Relaxed crystal structures

CsRbCl2 (R-3m), relaxed in r2SCAN+rVV10:
{"group": "R-3m", "cell": {"a": 4.744, "c": 23.483}, "sites": [["Rb", "3a", 0, 0, 0], ["Cs", "3b", 0, 0, 0.5], ["Cl", "6c", 0, 0, 0.2555]]}

CsRbCl2 (R-3m), relaxed in r2SCAN:
{"group": "R-3m", "cell": {"a": 4.802, "c": 23.709}, "sites": [["Rb", "3a", 0, 0, 0], ["Cs", "3b", 0, 0, 0.5], ["Cl", "6c", 0, 0, 0.2553]]}

CsRbCl2 (P4/mmm), relaxed in r2SCAN+rVV10:
{"group": "P4/mmm", "cell": {"a": 3.984, "c": 7.993}, "sites": [["Rb", "1a", 0, 0, 0], ["Cs", "1b", 0, 0, 0.5], ["Cl", "2h", 0.5, 0.5, 0.2382]]}

RbICl2 (R-3m), relaxed in r2SCAN+rVV10:
{"group": "R-3m", "cell": {"a": 6.036, "c": 12.192}, "sites": [["Rb", "3a", 0, 0, 0], ["I", "3b", 0, 0, 0.5], ["Cl", "6c", 0, 0, 0.2906]]}

CsRbCl2 (Fm-3m), relaxed in r2SCAN+rVV10:
{"group": "Fm-3m", "cell": {"a": 7.991}, "sites": [["Rb", "4a", 0, 0, 0], ["Cs", "4b", 0.5, 0.5, 0.5], ["Cl", "8c", 0.25, 0.25, 0.25]]}

RbKBr2 (R-3m), relaxed in r2SCAN+rVV10:
{"group": "R-3m", "cell": {"a": 4.726, "c": 23.248}, "sites": [["Rb", "3a", 0, 0, 0], ["K", "3b", 0, 0, 0.5], ["Br", "6c", 0, 0, 0.2457]]}

CsRbCl2 (P4/mmm), relaxed in r2SCAN+rVV10:
{"group": "P4/mmm", "cell": {"a": 3.985, "c": 15.994}, "sites": [["Rb", "2g", 0, 0, 0.1203], ["Cs", "2g", 0, 0, 0.3703], ["Cl", "1c", 0.5, 0.5, 0], ["Cl", "2h", 0.5, 0.5, 0.2394], ["Cl", "1d", 0.5, 0.5, 0.5]]}

CsRbCl2 (Pmma), relaxed in r2SCAN+rVV10:
{"group": "Pmma", "cell": {"a": 5.678, "b": 3.991, "c": 11.239}, "sites": [["Rb", "2e", 0.25, 0, 0.1215], ["Cs", "2e", 0.25, 0, 0.6278], ["Cl", "2f", 0.25, 0.5, 0.883], ["Cl", "2f", 0.25, 0.5, 0.3657]]}
